Relaxed point defects in MoSe2 (R3m)

Each is one defect in a periodic cell, named by the atoms that it adds and removes. Nearby atoms may have rearranged, and its site needn't be the most stable one. Unless it was free, the lattice is the bulk crystal's, which may come from another functional.

One interstitial Co atom (CoMo16Se32, charge +3), relaxed in r2SCAN+rVV10:
49
Lattice="6.6165 -3.82 -6.5329 0 7.64 -6.5329 6.6165 3.82 6.5329" pbc="T T T"
Co 8.274 4.781 -9.675
Se 6.584 3.8 -8.265
Mo 6.662 1.893 -6.562
Mo 9.884 1.893 -6.562
Mo 4.975 4.813 -6.562
Mo 8.273 4.772 -6.579
Mo 11.571 4.812 -6.562
Mo 4.966 -0.96 -6.505
Mo 3.313 1.913 -6.507
Mo 1.656 4.772 -6.489
Se 4.988 0.968 -4.879
Se 8.272 0.961 -4.87
Se 3.342 3.832 -4.871
Se 6.637 3.831 -4.924
Se 9.908 3.831 -4.924
Se 4.981 6.682 -4.88
Se 8.273 6.67 -4.934
Se 11.563 6.682 -4.88
Se 6.687 -1.952 -4.829
Se 1.656 6.758 -4.836
Se 4.931 -0.94 -1.703
Se 8.272 -0.929 -1.726
Se 6.603 1.934 -1.65
Se 9.94 1.934 -1.65
Se 1.656 4.736 -1.696
Se 3.344 7.62 -1.732
Se 3.316 1.912 -1.643
Se 4.975 4.759 -1.638
Se 8.272 4.784 -1.638
Se 11.57 4.759 -1.639
Se 6.644 7.642 -1.638
Se 9.9 7.642 -1.638
Se 8.272 10.486 -1.637
Mo 3.313 -0.002 -0.007
Mo 6.588 -0.02 -0.045
Mo 9.958 -0.02 -0.045
Mo 1.656 2.859 -0.004
Mo 4.963 2.86 0.029
Mo 8.272 2.864 0.01
Mo 6.616 5.732 0.026
Se 6.623 1.881 1.649
Se 9.921 1.882 1.648
Se 3.24 1.867 1.703
Se 4.94 4.787 1.655
Se 8.273 4.767 1.681
Se 6.587 7.651 1.662
Se 4.996 2.88 4.83
Se 6.611 5.732 4.89
Mo 6.615 3.818 6.526

One interstitial Co atom (CoMo16Se32, charge +1, atomic moments summing to 2 μB), loosely relaxed in r2SCAN+rVV10:
49
Lattice="6.6165 -3.82 -6.5329 0 7.64 -6.5329 6.6165 3.82 6.5329" pbc="T T T"
Co 8.273 4.755 -9.549
Se 6.536 3.773 -8.238
Mo 8.273 4.773 -6.623
Mo 4.963 -0.955 -6.513
Mo 3.31 1.909 -6.516
Mo 6.626 1.889 -6.549
Mo 1.656 4.773 -6.51
Mo 4.949 4.791 -6.55
Se 6.657 -1.931 -4.874
Se 4.974 0.962 -4.865
Se 8.272 0.957 -4.885
Se 3.325 3.825 -4.864
Se 6.643 3.834 -4.932
Se 9.903 3.834 -4.932
Se 1.657 6.734 -4.874
Se 4.967 6.684 -4.887
Se 8.273 6.655 -4.934
Se 11.578 6.684 -4.887
Se 4.953 -0.95 -1.687
Se 8.272 -0.87 -1.712
Se 3.321 1.918 -1.66
Se 1.656 4.765 -1.684
Se 3.392 7.593 -1.705
Se 6.61 1.935 -1.65
Se 9.933 1.935 -1.65
Se 4.983 4.757 -1.648
Se 8.272 4.776 -1.64
Se 11.56 4.757 -1.648
Se 6.647 7.634 -1.649
Se 9.897 7.634 -1.649
Mo 3.316 -0.001 -0.023
Mo 6.597 0.001 -0.02
Mo 9.948 0.001 -0.02
Mo 1.656 2.871 -0.022
Mo 4.966 2.865 0.02
Mo 8.273 2.863 0.016
Mo 3.304 5.709 -0.016
Mo 6.62 5.729 0.018
Mo 4.98 8.611 -0.016
Se 3.271 1.888 1.659
Se 6.62 1.893 1.664
Se 9.925 1.893 1.664
Se 4.954 4.782 1.668
Se 8.273 4.772 1.681
Se 6.604 7.645 1.669
Se 4.974 2.87 4.846
Se 8.272 2.851 4.876
Se 6.607 5.738 4.873
Mo 6.614 3.819 6.51

One interstitial Co atom (CoMo16Se32, atomic moments summing to 1 μB), relaxed in r2SCAN+rVV10:
49
Lattice="6.6165 -3.82 -6.5329 0 7.64 -6.5329 6.6165 3.82 6.5329" pbc="T T T"
Se 6.616 3.821 -8.202
Se 11.578 6.683 -8.134
Mo 8.255 -0.943 -6.543
Mo 6.616 1.911 -6.542
Mo 9.905 1.915 -6.54
Mo 4.962 4.777 -6.544
Mo 8.274 4.777 -6.545
Mo 3.313 7.619 -6.549
Mo 6.61 7.619 -6.549
Se 6.608 -1.896 -4.871
Se 4.961 0.958 -4.886
Se 8.262 0.958 -4.878
Se 3.308 3.821 -4.888
Se 6.615 3.822 -4.887
Se 9.909 3.82 -4.872
Se 1.66 6.673 -4.876
Se 4.961 6.678 -4.882
Se 8.263 6.674 -4.876
Se 11.578 6.684 -4.886
Se 4.961 -0.959 -1.677
Se 8.275 -0.952 -1.666
Se 9.922 1.909 -1.663
Se 1.65 4.778 -1.669
Se 8.272 4.778 -1.669
Se 11.577 4.775 -1.666
Se 3.31 7.638 -1.664
Se 6.611 7.637 -1.664
Se 9.922 7.641 -1.669
Se 3.311 1.913 -1.649
Se 6.61 1.913 -1.649
Se 4.96 4.771 -1.645
Mo 0.024 0.015 0.012
Mo 9.901 0.015 0.012
Mo 4.961 2.862 0
Mo 8.284 2.877 -0.01
Mo 11.579 2.863 -0.007
Mo 6.635 5.735 -0.007
Mo 9.924 5.731 -0.009
Mo 4.962 8.564 0.009
Mo 8.266 8.597 -0.012
Se 3.242 1.872 1.684
Se 6.679 1.873 1.683
Se 9.932 1.924 1.661
Se 4.961 4.838 1.683
Se 8.277 4.778 1.655
Se 6.63 7.64 1.661
Co 4.961 2.853 2.71
Se 8.264 2.868 4.867
Se 6.617 5.729 4.87

One interstitial Co atom (CoMo16Se32, charge +2, atomic moments summing to 2.9 μB), loosely relaxed in r2SCAN+rVV10:
49
Lattice="6.6165 -3.82 -6.5329 0 7.64 -6.5329 6.6165 3.82 6.5329" pbc="T T T"
Co 8.272 4.774 -9.57
Se 6.552 3.78 -8.212
Mo 6.623 1.884 -6.556
Mo 4.945 4.789 -6.556
Mo 8.273 4.773 -6.602
Mo 4.959 -0.953 -6.515
Mo 3.31 1.909 -6.517
Mo 1.656 4.767 -6.515
Se 6.652 -1.93 -4.877
Se 4.974 0.963 -4.868
Se 8.272 0.956 -4.887
Se 3.324 3.823 -4.868
Se 6.629 3.825 -4.927
Se 9.916 3.825 -4.926
Se 1.657 6.72 -4.878
Se 4.967 6.682 -4.888
Se 8.272 6.672 -4.926
Se 11.578 6.682 -4.887
Se 4.949 -0.946 -1.689
Se 8.272 -0.878 -1.678
Se 3.322 1.916 -1.659
Se 6.612 1.943 -1.653
Se 9.932 1.942 -1.653
Se 1.656 4.755 -1.687
Se 4.988 4.754 -1.654
Se 11.556 4.754 -1.654
Se 3.375 7.6 -1.679
Se 6.649 7.63 -1.654
Se 9.894 7.63 -1.654
Se 8.272 4.775 -1.643
Mo 3.316 -0.004 -0.023
Mo 6.594 0.008 -0.022
Mo 9.952 0.008 -0.022
Mo 1.657 2.868 -0.022
Mo 4.97 2.868 0.017
Mo 8.273 2.864 0.018
Mo 3.306 5.704 -0.023
Mo 6.619 5.729 0.015
Mo 4.984 8.609 -0.023
Se 3.277 1.89 1.656
Se 6.619 1.896 1.665
Se 9.926 1.896 1.665
Se 4.955 4.783 1.665
Se 8.273 4.774 1.68
Se 6.605 7.643 1.665
Se 4.978 2.874 4.845
Se 8.272 2.85 4.875
Se 6.606 5.736 4.874
Mo 6.614 3.815 6.51

One interstitial Co atom (CoMo32Se64, charge -1), relaxed in r2SCAN+rVV10:
97
Lattice="-13.2329 0 0 -6.6165 -11.46 0 -6.6165 -3.82 13.0658" pbc="T T T"
Mo -19.832 -11.451 0.026
Mo -13.234 -11.463 0.015
Mo -9.942 -11.451 0.026
Mo -18.197 -8.595 0.014
Mo -14.887 -8.597 0.014
Mo -11.579 -8.595 0.014
Mo -8.271 -8.598 0.013
Mo -16.543 -5.732 0.014
Mo -13.231 -5.732 0.015
Mo -9.925 -5.731 0.007
Mo -6.616 -5.732 0.007
Mo -14.887 -2.885 0.025
Mo -11.58 -2.867 0.014
Mo -8.271 -2.867 0.007
Mo -4.961 -2.866 0.014
Mo -9.924 -0.003 0.014
Se -16.542 -9.552 1.671
Se -13.233 -9.552 1.672
Se -9.926 -9.542 1.68
Se -6.616 -9.543 1.68
Se -14.887 -6.687 1.672
Se -11.575 -6.685 1.671
Se -8.271 -6.685 1.667
Se -4.965 -6.685 1.671
Se -13.226 -3.828 1.681
Se -9.922 -3.823 1.668
Se -6.619 -3.823 1.668
Se -3.315 -3.827 1.68
Se -11.571 -0.961 1.681
Se -8.271 -0.96 1.671
Se -4.97 -0.96 1.681
Se -1.654 -0.956 1.665
Se -19.85 -11.461 4.881
Se -16.538 -11.463 4.879
Se -13.236 -11.463 4.879
Se -9.924 -11.46 4.881
Se -18.195 -8.591 4.879
Se -14.887 -8.596 4.887
Se -11.579 -8.591 4.88
Se -8.271 -8.597 4.881
Se -16.545 -5.732 4.879
Se -13.229 -5.732 4.879
Se -9.901 -5.716 4.921
Se -6.64 -5.716 4.92
Se -14.886 -2.865 4.881
Se -11.581 -2.865 4.881
Se -8.27 -2.892 4.921
Se -4.959 -2.863 4.881
Mo -23.156 -13.369 6.54
Mo -19.85 -13.37 6.54
Mo -16.563 -13.369 6.537
Mo -13.211 -13.368 6.538
Mo -21.504 -10.506 6.54
Mo -18.193 -10.503 6.532
Mo -14.887 -10.508 6.541
Mo -11.582 -10.504 6.533
Mo -19.859 -7.659 6.537
Mo -9.917 -7.659 6.538
Mo -16.543 -7.639 6.54
Mo -13.232 -7.639 6.541
Mo -18.183 -4.757 6.538
Mo -14.888 -4.778 6.532
Mo -11.592 -4.758 6.538
Mo -8.271 -4.775 6.601
Se -19.849 -11.46 8.193
Se -16.548 -11.455 8.194
Se -13.226 -11.454 8.196
Se -9.925 -11.46 8.194
Se -18.194 -8.603 8.193
Se -14.888 -8.596 8.196
Se -11.582 -8.605 8.195
Se -8.271 -8.601 8.208
Se -16.532 -5.727 8.195
Se -13.244 -5.728 8.195
Se -14.887 -2.866 8.194
Se -11.584 -2.862 8.208
Se -4.956 -2.862 8.208
Se -10.005 -5.776 8.284
Se -6.536 -5.775 8.283
Se -8.269 -2.774 8.283
Co -8.27 -4.777 9.22
Se -23.157 -13.372 11.422
Se -19.85 -13.372 11.422
Se -16.545 -13.375 11.426
Se -13.23 -13.376 11.426
Se -21.503 -10.508 11.422
Se -18.197 -10.508 11.419
Se -14.887 -10.51 11.417
Se -11.576 -10.508 11.42
Se -19.854 -7.644 11.427
Se -16.544 -7.64 11.417
Se -13.229 -7.64 11.417
Se -9.919 -7.642 11.427
Se -18.196 -4.773 11.427
Se -14.887 -4.774 11.42
Se -11.577 -4.773 11.427
Se -8.271 -4.776 11.429
